Relaxed point defects in SnGe9 (P-1)

Each is one defect in a periodic cell, named by the atoms that it adds and removes. Nearby atoms may have rearranged, and its site needn't be the most stable one. Unless it was free, the lattice is the bulk crystal's, which may come from another functional.

One Sn vacancy (Ge54Sn5, charge -2, atomic moments summing to 1.2 μB), loosely relaxed in r2SCAN:
59
Lattice="8.2324 -6.9642 0.0027 -2.3506 -3.979 9.7499 -2.3507 -9.9444 -9.7478" pbc="T T T"
Sn 4.147 -15.409 -9.131
Ge 5.408 -13.95 -7.325
Ge -0.547 -10.181 -6.411
Ge 1.787 -11.025 -6.264
Ge 1.802 -13.411 -5.488
Ge 4.139 -14.219 -5.206
Ge 4.13 -16.609 -4.551
Ge 2.9 -9.655 -4.505
Ge -1.76 -10.437 -4.266
Ge 5.254 -10.438 -4.283
Ge -1.729 -12.816 -3.555
Ge 5.255 -12.787 -3.497
Ge 0.622 -13.585 -3.276
Ge -0.638 -6.698 -3.328
Ge 0.574 -15.978 -2.595
Ge 6.444 -9.062 -2.581
Ge -0.575 -9.048 -2.564
Ge 2.888 -16.831 -2.437
Ge 1.699 -9.982 -2.371
Ge 2.982 -19.171 -1.722
Ge 0.599 -5.263 -1.731
Ge -2.884 -12.85 -1.376
Ge 3.944 -12.908 -1.355
Ge 2.944 -5.92 -1.414
Ge 1.459 -12.263 -1.286
Sn 4.143 -15.417 -0.58
Sn 2.891 -8.429 -0.592
Ge 5.368 -9.294 -0.351
Ge -0.425 -16.112 -0.322
Ge -1.622 -9.385 -0.346
Ge -1.393 -11.763 0.331
Ge 5.162 -11.63 0.376
Ge 4.041 -4.564 0.37
Sn -0.584 -5.497 0.613
Ge 0.647 -14.513 1.348
Ge -0.553 -8 1.399
Ge 6.493 -7.972 1.412
Ge 2.893 -15.572 1.726
Ge 1.736 -8.836 1.74
Ge 0.605 -1.685 1.718
Ge 1.565 -11.353 2.151
Ge 0.641 -4.028 2.44
Ge -2.815 -11.828 2.493
Ge 4.014 -11.823 2.577
Ge 2.954 -4.869 2.583
Ge 4.154 -14.181 3.331
Ge 2.935 -7.274 3.297
Ge -1.774 -8.112 3.541
Ge 5.266 -8.095 3.547
Ge -1.736 -10.476 4.282
Ge 5.273 -10.472 4.253
Ge 0.618 -11.263 4.491
Ge -0.605 -4.276 4.541
Ge -0.581 -6.668 5.183
Ge 1.767 -7.449 5.467
Ge 1.781 -9.823 6.175
Ge 4.106 -10.672 6.422
Ge -1.816 -6.901 7.3
Sn -0.576 -5.421 9.111

One Sn vacancy (Ge54Sn5, charge -4), loosely relaxed in r2SCAN:
59
Lattice="8.2324 -6.9642 0.0027 -2.3506 -3.979 9.7499 -2.3507 -9.9444 -9.7478" pbc="T T T"
Sn 4.138 -15.4 -9.124
Ge 5.393 -13.937 -7.303
Ge -0.533 -10.175 -6.395
Ge 1.81 -11.042 -6.322
Ge 1.773 -13.372 -5.437
Ge 4.117 -14.213 -5.208
Ge 4.126 -16.603 -4.533
Ge 2.896 -9.655 -4.542
Ge -1.762 -10.443 -4.258
Ge 5.255 -10.444 -4.308
Ge -1.73 -12.814 -3.507
Ge 5.286 -12.797 -3.5
Ge -0.612 -6.718 -3.341
Ge 0.627 -13.586 -3.227
Ge 0.558 -15.986 -2.568
Ge 6.441 -9.07 -2.591
Ge -0.569 -9.069 -2.539
Ge 2.881 -16.829 -2.419
Ge 1.705 -10.048 -2.407
Ge 2.988 -19.181 -1.716
Ge 0.602 -5.271 -1.732
Ge 3.962 -12.905 -1.396
Ge 2.945 -5.955 -1.424
Ge -2.882 -12.834 -1.325
Ge 1.499 -12.263 -1.208
Sn 4.151 -15.403 -0.556
Sn 2.87 -8.459 -0.627
Ge 5.362 -9.294 -0.356
Ge -0.416 -16.137 -0.272
Ge -1.646 -9.436 -0.328
Ge -1.313 -11.819 0.41
Ge 5.175 -11.635 0.362
Ge 4.02 -4.582 0.354
Sn -0.578 -5.495 0.618
Ge 0.616 -14.364 1.263
Ge -0.548 -8.005 1.386
Ge 6.493 -7.969 1.41
Ge 2.798 -15.576 1.712
Ge 0.609 -1.682 1.727
Ge 1.757 -8.799 1.751
Ge 1.576 -11.288 2.086
Ge -2.856 -11.827 2.466
Ge 0.652 -4.029 2.45
Ge 4.002 -11.815 2.553
Ge 2.98 -4.85 2.607
Ge 4.134 -14.19 3.291
Ge 2.941 -7.241 3.3
Ge -1.782 -8.11 3.528
Ge 5.268 -8.089 3.554
Ge 5.271 -10.477 4.245
Ge -1.74 -10.488 4.268
Ge 0.631 -11.266 4.439
Ge -0.599 -4.266 4.556
Ge -0.584 -6.67 5.178
Ge 1.773 -7.446 5.473
Ge 1.766 -9.835 6.152
Ge 4.101 -10.67 6.419
Ge -1.814 -6.901 7.304
Sn -0.562 -5.426 9.118

One Sn vacancy (Ge54Sn5, charge -1, atomic moments summing to 0.6 μB), relaxed in r2SCAN:
59
Lattice="8.2324 -6.9642 0.0027 -2.3506 -3.979 9.7499 -2.3507 -9.9444 -9.7478" pbc="T T T"
Sn 4.148 -15.416 -9.125
Ge 5.441 -13.96 -7.341
Ge -0.536 -10.214 -6.419
Ge 1.789 -11.06 -6.238
Ge 1.82 -13.432 -5.475
Ge 4.159 -14.226 -5.201
Ge 4.133 -16.615 -4.554
Ge 2.908 -9.65 -4.52
Ge -1.757 -10.435 -4.275
Ge 5.257 -10.426 -4.27
Ge -1.734 -12.822 -3.587
Ge 5.23 -12.773 -3.494
Ge 0.609 -13.597 -3.27
Ge -0.66 -6.681 -3.33
Ge 0.574 -15.981 -2.571
Ge 6.449 -9.052 -2.573
Ge -0.587 -9.028 -2.583
Ge 2.894 -16.831 -2.439
Ge 1.697 -9.921 -2.386
Ge 2.974 -19.164 -1.716
Ge 0.592 -5.258 -1.737
Ge -2.895 -12.888 -1.416
Ge 1.447 -12.194 -1.384
Ge 2.939 -5.914 -1.41
Ge 3.921 -12.9 -1.31
Sn 4.112 -15.418 -0.572
Sn 2.907 -8.414 -0.575
Ge -1.618 -9.35 -0.356
Ge -0.425 -16.127 -0.299
Ge 5.376 -9.291 -0.349
Ge -1.476 -11.722 0.244
Ge 5.163 -11.619 0.391
Ge 4.036 -4.574 0.38
Sn -0.582 -5.506 0.607
Ge 0.636 -14.578 1.391
Ge -0.545 -8.001 1.406
Ge 6.496 -7.972 1.416
Ge 2.903 -15.581 1.749
Ge 0.601 -1.698 1.712
Ge 1.746 -8.837 1.752
Ge 1.583 -11.341 2.16
Ge 0.641 -4.036 2.434
Ge -2.769 -11.859 2.5
Ge 4.021 -11.817 2.595
Ge 2.952 -4.873 2.594
Ge 4.156 -14.179 3.34
Ge 2.939 -7.273 3.307
Ge -1.771 -8.113 3.542
Ge 5.268 -8.096 3.546
Ge -1.728 -10.475 4.271
Ge 5.278 -10.468 4.258
Ge 0.625 -11.253 4.493
Ge -0.609 -4.286 4.527
Ge -0.577 -6.672 5.184
Ge 1.77 -7.448 5.477
Ge 1.791 -9.821 6.185
Ge 4.112 -10.67 6.422
Ge -1.82 -6.903 7.29
Sn -0.581 -5.443 9.113

One Sn vacancy (Ge54Sn5, charge -3, atomic moments summing to 0.6 μB), loosely relaxed in r2SCAN:
59
Lattice="8.2324 -6.9642 0.0027 -2.3506 -3.979 9.7499 -2.3507 -9.9444 -9.7478" pbc="T T T"
Sn 4.138 -15.4 -9.128
Ge 5.366 -13.91 -7.319
Ge -0.565 -10.174 -6.391
Ge 1.769 -11.035 -6.27
Ge 1.775 -13.388 -5.446
Ge 4.119 -14.205 -5.202
Ge 4.123 -16.599 -4.541
Ge 2.907 -9.643 -4.537
Ge -1.772 -10.441 -4.252
Ge 5.259 -10.441 -4.303
Ge -1.727 -12.816 -3.523
Ge 5.286 -12.791 -3.503
Ge -0.617 -6.721 -3.333
Ge 0.635 -13.563 -3.22
Ge 0.564 -15.965 -2.578
Ge 6.443 -9.067 -2.592
Ge -0.561 -9.077 -2.546
Ge 2.88 -16.829 -2.427
Ge 1.724 -10.022 -2.41
Ge 2.974 -19.176 -1.722
Ge 0.607 -5.277 -1.734
Ge -2.903 -12.859 -1.355
Ge 3.975 -12.906 -1.386
Ge 2.956 -5.933 -1.425
Ge 1.506 -12.231 -1.213
Sn 4.158 -15.417 -0.573
Sn 2.891 -8.442 -0.624
Ge 5.373 -9.291 -0.357
Ge -0.435 -16.123 -0.301
Ge -1.613 -9.454 -0.325
Ge -1.389 -11.861 0.399
Ge 5.189 -11.633 0.361
Ge 4.026 -4.57 0.366
Sn -0.57 -5.508 0.612
Ge 0.541 -14.413 1.318
Ge -0.544 -8.02 1.393
Ge 6.495 -7.967 1.411
Ge 2.819 -15.525 1.699
Ge 1.764 -8.814 1.735
Ge 0.603 -1.69 1.725
Ge 1.612 -11.317 2.096
Ge 0.646 -4.036 2.448
Ge -2.868 -11.819 2.493
Ge 4.038 -11.811 2.563
Ge 2.969 -4.856 2.603
Ge 4.148 -14.179 3.306
Ge 2.943 -7.255 3.298
Ge -1.776 -8.12 3.532
Ge 5.271 -8.088 3.551
Ge -1.733 -10.489 4.276
Ge 5.286 -10.47 4.252
Ge 0.637 -11.265 4.436
Ge -0.595 -4.274 4.555
Ge -0.582 -6.674 5.179
Ge 1.776 -7.443 5.471
Ge 1.778 -9.828 6.15
Ge 4.105 -10.674 6.413
Ge -1.819 -6.913 7.296
Sn -0.585 -5.438 9.109

One Ge vacancy (Ge53Sn6, charge -2), loosely relaxed in r2SCAN:
59
Lattice="8.2324 -6.9642 0.0027 -2.3506 -3.979 9.7499 -2.3507 -9.9444 -9.7478" pbc="T T T"
Sn 4.138 -15.613 -9.107
Ge 5.321 -14.018 -7.323
Ge -0.562 -10.201 -6.422
Ge 1.748 -11.075 -6.21
Ge 1.775 -13.446 -5.485
Ge 4.131 -14.215 -5.182
Ge 4.128 -16.618 -4.578
Ge 2.963 -9.663 -4.555
Ge -1.755 -10.425 -4.271
Ge 5.34 -10.347 -4.213
Ge -1.753 -12.799 -3.556
Ge 5.295 -12.737 -3.534
Ge 0.56 -13.682 -3.343
Ge -0.625 -6.685 -3.316
Ge 0.588 -16.045 -2.598
Ge -0.573 -9.046 -2.566
Ge 2.915 -16.847 -2.447
Ge 1.759 -9.884 -2.419
Ge 6.224 -9.015 -2.252
Ge 1.775 -12.24 -1.755
Ge 2.92 -19.19 -1.714
Ge 0.619 -5.295 -1.69
Ge -2.973 -12.927 -1.417
Ge 4.138 -12.807 -1.351
Ge 2.991 -6.127 -1.362
Sn 4.108 -15.343 -0.618
Sn 3.377 -8.763 -0.603
Ge -0.485 -16.283 -0.37
Ge -1.664 -9.26 -0.348
Ge 5.016 -11.111 0.335
Ge -1.858 -11.601 0.356
Ge 4.052 -4.697 0.355
Sn 0.618 -12.44 0.611
Sn -0.731 -5.321 0.577
Ge 6.328 -8.316 1.126
Ge 0.61 -14.948 1.402
Ge -0.555 -7.874 1.372
Ge 1.823 -8.64 1.637
Ge 2.945 -15.633 1.727
Ge 0.511 -1.652 1.74
Ge 0.642 -4.005 2.428
Ge 1.792 -10.959 2.477
Ge -2.929 -11.815 2.588
Ge 4.11 -11.797 2.558
Ge 2.95 -4.895 2.57
Ge 4.134 -14.165 3.328
Ge 2.987 -7.254 3.329
Ge 5.337 -8.091 3.444
Ge -1.773 -8.061 3.539
Ge -1.759 -10.431 4.288
Ge 5.272 -10.426 4.278
Ge -0.619 -4.267 4.531
Ge 0.571 -11.239 4.583
Ge -0.619 -6.64 5.231
Ge 1.723 -7.466 5.467
Ge 1.808 -9.821 6.228
Ge 4.112 -10.74 6.421
Ge -1.927 -6.913 7.342
Sn -0.617 -5.488 9.155

One Ge vacancy (Ge53Sn6, charge -4), loosely relaxed in r2SCAN:
59
Lattice="8.2324 -6.9642 0.0027 -2.3506 -3.979 9.7499 -2.3507 -9.9444 -9.7478" pbc="T T T"
Sn 4.124 -15.588 -9.102
Ge 5.324 -14.003 -7.321
Ge -0.598 -10.228 -6.447
Ge 1.733 -11.06 -6.199
Ge 1.773 -13.438 -5.485
Ge 4.124 -14.223 -5.183
Ge 4.109 -16.63 -4.582
Ge 2.946 -9.657 -4.516
Ge -1.761 -10.422 -4.268
Ge 5.318 -10.376 -4.197
Ge -1.751 -12.803 -3.557
Ge 5.298 -12.778 -3.532
Ge 0.573 -13.659 -3.328
Ge -0.61 -6.688 -3.307
Ge 0.577 -16.03 -2.591
Ge -0.557 -9.058 -2.558
Ge 2.896 -16.863 -2.452
Ge 1.786 -9.828 -2.349
Ge 6.226 -9.082 -2.172
Ge 2.912 -19.202 -1.722
Ge 1.798 -12.21 -1.733
Ge 0.613 -5.241 -1.691
Ge -2.973 -12.931 -1.416
Ge 2.903 -6.087 -1.378
Ge 4.158 -12.828 -1.332
Sn 4.1 -15.36 -0.619
Sn 3.461 -8.612 -0.562
Ge -0.499 -16.259 -0.36
Ge -1.668 -9.269 -0.345
Ge 5.166 -11.06 0.242
Ge 4.038 -4.677 0.33
Ge -1.86 -11.605 0.357
Sn 0.624 -12.428 0.621
Sn -0.726 -5.411 0.587
Ge 6.238 -8.287 1.094
Ge 0.607 -14.931 1.414
Ge -0.535 -7.922 1.402
Ge 1.819 -8.655 1.602
Ge 2.948 -15.625 1.747
Ge 0.443 -1.673 1.695
Ge 0.638 -4.021 2.403
Ge 4.188 -11.816 2.483
Ge 1.851 -10.964 2.467
Ge -2.932 -11.826 2.593
Ge 2.948 -4.875 2.562
Ge 2.971 -7.244 3.318
Ge 4.125 -14.142 3.367
Ge 5.316 -8.106 3.449
Ge -1.782 -8.08 3.529
Ge 5.27 -10.459 4.286
Ge -1.748 -10.443 4.293
Ge -0.602 -4.282 4.517
Ge 0.592 -11.243 4.567
Ge -0.6 -6.659 5.223
Ge 1.747 -7.467 5.454
Ge 1.789 -9.816 6.248
Ge 4.086 -10.79 6.452
Ge -1.943 -6.889 7.288
Sn -0.634 -5.493 9.137

One Ge vacancy (Ge53Sn6, charge -1, atomic moments summing to 0.6 μB), loosely relaxed in r2SCAN:
59
Lattice="8.2324 -6.9642 0.0027 -2.3506 -3.979 9.7499 -2.3507 -9.9444 -9.7478" pbc="T T T"
Sn 4.104 -15.623 -9.111
Ge 5.318 -14.04 -7.323
Ge -0.586 -10.211 -6.423
Ge 1.729 -11.082 -6.223
Ge 1.774 -13.443 -5.478
Ge 4.122 -14.219 -5.185
Ge 2.953 -9.668 -4.584
Ge 4.13 -16.613 -4.548
Ge -1.756 -10.426 -4.262
Ge 5.32 -10.377 -4.275
Ge -1.749 -12.795 -3.54
Ge 5.306 -12.752 -3.547
Ge 0.567 -13.67 -3.335
Ge -0.614 -6.688 -3.326
Ge 0.574 -16.032 -2.589
Ge -0.565 -9.042 -2.566
Ge 2.9 -16.826 -2.428
Ge 1.779 -9.87 -2.428
Ge 6.178 -9.019 -2.355
Ge 1.794 -12.221 -1.75
Ge 2.925 -19.179 -1.688
Ge 0.603 -5.294 -1.694
Ge -2.973 -12.929 -1.407
Ge 4.163 -12.777 -1.36
Ge 2.971 -6.084 -1.378
Sn 3.42 -8.688 -0.668
Sn 4.128 -15.326 -0.608
Ge -0.503 -16.275 -0.366
Ge -1.651 -9.267 -0.349
Ge -1.856 -11.604 0.357
Ge 5.127 -11.135 0.36
Ge 4.031 -4.686 0.357
Sn 0.625 -12.435 0.605
Sn -0.674 -5.374 0.601
Ge 6.275 -8.338 1.193
Ge 0.598 -14.94 1.397
Ge -0.507 -7.914 1.364
Ge 1.881 -8.654 1.627
Ge 2.927 -15.65 1.706
Ge 0.485 -1.681 1.747
Ge 1.818 -10.967 2.461
Ge 0.64 -4.022 2.451
Ge -2.932 -11.828 2.582
Ge 4.136 -11.795 2.556
Ge 2.951 -4.89 2.581
Ge 4.163 -14.192 3.288
Ge 2.972 -7.246 3.337
Ge -1.749 -8.081 3.535
Ge 5.312 -8.082 3.502
Ge -1.75 -10.448 4.278
Ge 5.27 -10.435 4.296
Ge 0.586 -11.239 4.568
Ge -0.622 -4.265 4.556
Ge -0.654 -6.637 5.239
Ge 1.696 -7.446 5.479
Ge 1.787 -9.799 6.216
Ge 4.089 -10.684 6.439
Ge -1.968 -6.912 7.371
Sn -0.643 -5.486 9.163

One Ge vacancy (Ge53Sn6, charge -3, atomic moments summing to 0.6 μB), loosely relaxed in r2SCAN:
59
Lattice="8.2324 -6.9642 0.0027 -2.3506 -3.979 9.7499 -2.3507 -9.9444 -9.7478" pbc="T T T"
Sn 4.136 -15.604 -9.105
Ge 5.32 -14.009 -7.327
Ge -0.577 -10.216 -6.434
Ge 1.744 -11.067 -6.201
Ge 1.775 -13.444 -5.483
Ge 4.131 -14.218 -5.185
Ge 4.116 -16.621 -4.579
Ge 2.959 -9.661 -4.532
Ge -1.762 -10.424 -4.271
Ge 5.333 -10.363 -4.206
Ge -1.754 -12.802 -3.557
Ge 5.292 -12.756 -3.532
Ge 0.566 -13.67 -3.333
Ge -0.62 -6.683 -3.31
Ge 0.584 -16.039 -2.591
Ge -0.569 -9.051 -2.566
Ge 2.906 -16.858 -2.448
Ge 1.769 -9.852 -2.383
Ge 6.23 -9.049 -2.222
Ge 2.911 -19.199 -1.723
Ge 1.791 -12.223 -1.745
Ge 0.62 -5.263 -1.693
Ge -2.977 -12.929 -1.417
Ge 2.949 -6.102 -1.372
Ge 4.148 -12.823 -1.34
Sn 4.1 -15.353 -0.622
Sn 3.405 -8.684 -0.575
Ge -0.493 -16.27 -0.362
Ge -1.668 -9.262 -0.348
Ge 5.083 -11.095 0.295
Ge 4.049 -4.688 0.345
Ge -1.858 -11.603 0.354
Sn 0.626 -12.432 0.617
Sn -0.731 -5.363 0.58
Ge 6.285 -8.299 1.114
Ge 0.61 -14.939 1.41
Ge -0.548 -7.895 1.387
Ge 1.814 -8.648 1.628
Ge 2.948 -15.629 1.733
Ge 0.477 -1.66 1.719
Ge 0.64 -4.011 2.416
Ge 4.149 -11.815 2.525
Ge 1.826 -10.963 2.478
Ge -2.932 -11.82 2.589
Ge 2.949 -4.888 2.567
Ge 4.127 -14.16 3.349
Ge 2.984 -7.253 3.325
Ge 5.333 -8.093 3.447
Ge -1.779 -8.071 3.535
Ge -1.752 -10.439 4.292
Ge 5.268 -10.436 4.276
Ge -0.616 -4.272 4.523
Ge 0.584 -11.242 4.577
Ge -0.606 -6.649 5.225
Ge 1.737 -7.466 5.46
Ge 1.805 -9.819 6.236
Ge 4.103 -10.769 6.428
Ge -1.934 -6.897 7.308
Sn -0.629 -5.492 9.145

One interstitial Sn atom (Ge54Sn7, charge +2), loosely relaxed in r2SCAN:
61
Lattice="8.2324 -6.9642 0.0027 -2.3506 -3.979 9.7499 -2.3507 -9.9444 -9.7478" pbc="T T T"
Sn 4.253 -15.35 -9.158
Ge 5.401 -13.962 -7.257
Ge -0.505 -10.212 -6.404
Ge 1.794 -11.095 -6.246
Ge 1.82 -13.431 -5.475
Ge 4.136 -14.243 -5.187
Ge 2.99 -9.688 -4.617
Ge 4.147 -16.614 -4.543
Ge -1.778 -10.479 -4.313
Ge 5.298 -10.501 -4.307
Ge -1.722 -12.827 -3.57
Ge 5.337 -12.834 -3.541
Ge 0.578 -13.702 -3.37
Ge -0.593 -6.749 -3.36
Ge 6.534 -9.079 -2.74
Ge 0.61 -16.049 -2.618
Ge 1.607 -10.035 -2.628
Ge -0.644 -9.099 -2.617
Ge 2.904 -16.887 -2.462
Ge 2.984 -19.218 -1.789
Ge 0.573 -5.288 -1.751
Ge 1.781 -12.297 -1.75
Ge 2.909 -5.982 -1.461
Ge 4.101 -12.999 -1.44
Ge -2.927 -12.93 -1.441
Sn 2.709 -8.586 -0.765
Sn 4.115 -15.468 -0.632
Ge -0.467 -16.158 -0.425
Sn 5.435 -9.372 -0.401
Ge -1.652 -9.328 -0.376
Ge -1.841 -11.637 0.345
Ge 4.032 -4.545 0.304
Ge 5.187 -11.804 0.403
Sn 0.624 -12.461 0.591
Sn -0.548 -5.546 0.605
Ge 4.156 -7.081 1.019
Ge 0.654 -14.939 1.391
Ge -0.581 -8.02 1.408
Ge 6.664 -7.934 1.499
Ge 2.967 -15.644 1.705
Ge 1.729 -8.72 1.748
Ge 0.739 -1.741 1.73
Ge 1.849 -11.052 2.449
Ge 0.642 -4.072 2.431
Ge -2.891 -11.855 2.566
Ge 4.139 -11.892 2.606
Ge 2.96 -4.854 2.608
Ge 4.148 -14.234 3.33
Ge 2.937 -7.261 3.42
Ge -1.779 -8.13 3.538
Ge 5.331 -8.116 3.593
Ge 5.351 -10.495 4.241
Ge -1.73 -10.483 4.265
Ge 0.591 -11.283 4.531
Ge -0.554 -4.318 4.545
Ge -0.561 -6.705 5.157
Ge 1.735 -7.527 5.541
Ge 1.817 -9.896 6.177
Ge 4.137 -10.705 6.363
Ge -1.781 -6.947 7.251
Sn -0.603 -5.47 9.081

One interstitial Sn atom (Ge54Sn7, charge +4), loosely relaxed in r2SCAN:
61
Lattice="8.2324 -6.9642 0.0027 -2.3506 -3.979 9.7499 -2.3507 -9.9444 -9.7478" pbc="T T T"
Sn 4.297 -15.368 -9.109
Ge 5.373 -13.921 -7.217
Ge -0.518 -10.19 -6.366
Ge 1.771 -11.085 -6.234
Ge 1.807 -13.41 -5.446
Ge 4.115 -14.213 -5.157
Ge 2.98 -9.677 -4.631
Ge 4.168 -16.581 -4.523
Ge -1.77 -10.462 -4.275
Ge 5.28 -10.46 -4.259
Ge -1.737 -12.811 -3.543
Ge 5.314 -12.803 -3.53
Ge 0.551 -13.707 -3.363
Ge -0.629 -6.73 -3.346
Ge 1.59 -10.087 -2.677
Ge 0.624 -16.052 -2.64
Ge -0.647 -9.069 -2.578
Ge 6.42 -9.042 -2.602
Ge 2.923 -16.868 -2.448
Ge 2.972 -19.205 -1.762
Ge 1.745 -12.321 -1.747
Ge 0.504 -5.273 -1.733
Ge 2.838 -5.965 -1.462
Ge -2.926 -12.924 -1.406
Ge 4.089 -12.934 -1.425
Sn 2.638 -8.62 -0.818
Sn 4.108 -15.417 -0.602
Ge -0.401 -16.119 -0.426
Ge -1.67 -9.306 -0.357
Ge 5.479 -9.332 -0.326
Ge 3.929 -4.519 0.349
Ge -1.871 -11.626 0.381
Ge 5.108 -11.635 0.385
Sn 0.604 -12.42 0.599
Sn -0.62 -5.485 0.616
Sn 4.182 -7.158 1.029
Ge 0.651 -14.921 1.422
Ge -0.655 -7.981 1.443
Ge 6.762 -8.02 1.49
Ge 2.976 -15.595 1.749
Ge 1.667 -8.692 1.732
Ge 0.816 -1.79 1.784
Ge 1.815 -11.028 2.48
Ge 0.605 -4.102 2.484
Ge -2.918 -11.837 2.588
Ge 4.122 -11.833 2.626
Ge 2.922 -4.832 2.674
Ge 4.137 -14.174 3.373
Ge 2.925 -7.247 3.478
Ge -1.815 -8.106 3.585
Ge 5.37 -8.125 3.632
Ge -1.769 -10.461 4.288
Ge 5.319 -10.493 4.296
Ge 0.541 -11.273 4.552
Ge -0.593 -4.297 4.597
Ge -0.631 -6.671 5.211
Ge 1.649 -7.524 5.598
Ge 1.778 -9.889 6.187
Ge 4.088 -10.684 6.426
Ge -1.862 -6.921 7.321
Sn -0.582 -5.501 9.118

One interstitial Sn atom (Ge54Sn7, charge -2), loosely relaxed in r2SCAN:
61
Lattice="8.2324 -6.9642 0.0027 -2.3506 -3.979 9.7499 -2.3507 -9.9444 -9.7478" pbc="T T T"
Sn 4.164 -15.499 -9.154
Ge 5.365 -14.063 -7.324
Ge -0.539 -10.221 -6.386
Ge 1.795 -11.07 -6.209
Ge 1.856 -13.421 -5.465
Ge 4.169 -14.265 -5.226
Ge 2.989 -9.657 -4.552
Ge 4.151 -16.629 -4.514
Ge 5.311 -10.478 -4.275
Ge -1.737 -10.456 -4.235
Ge 5.366 -12.848 -3.621
Ge -1.609 -12.809 -3.478
Ge 0.659 -13.689 -3.337
Ge -0.56 -6.721 -3.318
Ge 0.613 -16.044 -2.562
Ge 6.5 -9.092 -2.592
Ge 1.735 -9.929 -2.455
Ge -0.573 -9.066 -2.545
Ge 2.916 -16.888 -2.41
Ge 2.986 -19.238 -1.741
Ge 1.74 -12.261 -1.719
Ge 0.552 -5.251 -1.663
Ge 4.072 -12.956 -1.568
Ge -2.929 -12.939 -1.402
Ge 2.855 -5.964 -1.303
Sn 4.114 -15.392 -0.598
Sn 2.931 -8.474 -0.598
Ge 5.403 -9.314 -0.379
Ge -0.461 -16.256 -0.339
Ge -1.666 -9.297 -0.328
Ge 5.158 -11.668 0.203
Ge -1.877 -11.632 0.348
Ge 4.075 -4.653 0.363
Sn 0.632 -12.289 0.69
Sn -0.544 -5.476 0.729
Ge 0.607 -14.864 1.38
Ge 6.481 -8.031 1.446
Ge -0.561 -8.001 1.46
Ge 3.241 -12.521 1.643
Ge 2.914 -15.701 1.735
Ge 1.781 -8.594 1.756
Ge 0.593 -1.725 1.777
Ge -2.899 -11.858 2.584
Ge 3.039 -4.762 2.573
Ge 0.752 -4.027 2.568
Ge 2.283 -10.66 2.913
Sn 5.754 -11.936 3.088
Ge 2.943 -7.064 3.324
Ge 4.205 -14.318 3.354
Ge 5.208 -7.947 3.557
Ge -1.682 -8.173 3.654
Ge 4.329 -10.101 4.181
Ge -1.677 -10.533 4.295
Ge 0.638 -11.257 4.611
Ge -0.477 -4.301 4.706
Ge -0.415 -6.707 5.273
Ge 1.848 -7.548 5.524
Ge 1.731 -9.879 6.368
Ge 4.03 -10.693 6.509
Ge -1.766 -6.93 7.316
Sn -0.589 -5.477 9.177

One interstitial Sn atom (Ge54Sn7, charge -4), loosely relaxed in r2SCAN:
61
Lattice="8.2324 -6.9642 0.0027 -2.3506 -3.979 9.7499 -2.3507 -9.9444 -9.7478" pbc="T T T"
Sn 4.242 -15.188 -9.409
Ge 5.36 -13.957 -7.325
Ge -0.554 -10.219 -6.484
Ge 1.742 -11.104 -6.207
Ge 1.89 -13.455 -5.449
Ge 4.266 -14.085 -5.117
Ge 4.345 -16.465 -4.672
Ge 2.896 -9.7 -4.486
Ge -1.656 -10.444 -4.287
Ge 5.232 -10.48 -4.201
Ge -1.689 -12.836 -3.597
Ge 2.449 -17.383 -3.443
Ge 5.368 -12.77 -3.397
Ge 0.625 -13.66 -3.337
Ge -0.573 -6.73 -3.275
Ge 0.563 -16.026 -2.612
Ge -0.601 -9.091 -2.513
Ge 6.314 -9.231 -2.396
Ge 1.717 -9.897 -2.335
Ge 3.052 -19.181 -1.941
Ge 1.792 -12.247 -1.671
Ge 0.607 -5.326 -1.625
Ge -2.888 -12.921 -1.46
Ge 4.082 -13.059 -1.304
Ge 2.951 -5.998 -1.344
Sn 3.762 -15.705 -0.932
Sn 2.867 -8.441 -0.454
Ge -0.471 -16.192 -0.356
Ge -1.916 -9.266 -0.402
Ge 5.284 -9.352 -0.199
Ge -1.84 -11.591 0.331
Ge 4.072 -4.6 0.35
Ge 5.147 -11.705 0.477
Sn 0.629 -12.391 0.699
Sn -0.594 -5.484 0.725
Ge 6.665 -7.745 1.046
Ge 0.643 -14.91 1.435
Ge -0.769 -8.024 1.363
Ge 2.982 -15.625 1.638
Ge 0.539 -1.769 1.731
Ge 1.572 -8.655 1.815
Ge 0.887 -4.14 2.495
Ge -2.912 -11.832 2.559
Ge 1.898 -10.968 2.596
Ge 4.16 -11.974 2.72
Ge 3.785 -5.339 2.695
Ge 5.524 -7.087 3.018
Ge 1.722 -6.604 3.234
Ge 4.056 -14.306 3.383
Ge -1.852 -8.114 3.592
Sn 3.798 -8.675 4.059
Ge -1.758 -10.481 4.304
Ge 5.38 -10.698 4.442
Ge -0.525 -4.382 4.534
Ge 0.573 -11.287 4.636
Ge -0.787 -6.686 5.343
Ge 1.485 -7.465 5.607
Ge 1.836 -9.892 6.271
Ge 4.123 -10.942 6.558
Ge -1.941 -6.976 7.447
Sn -0.608 -5.449 9.158
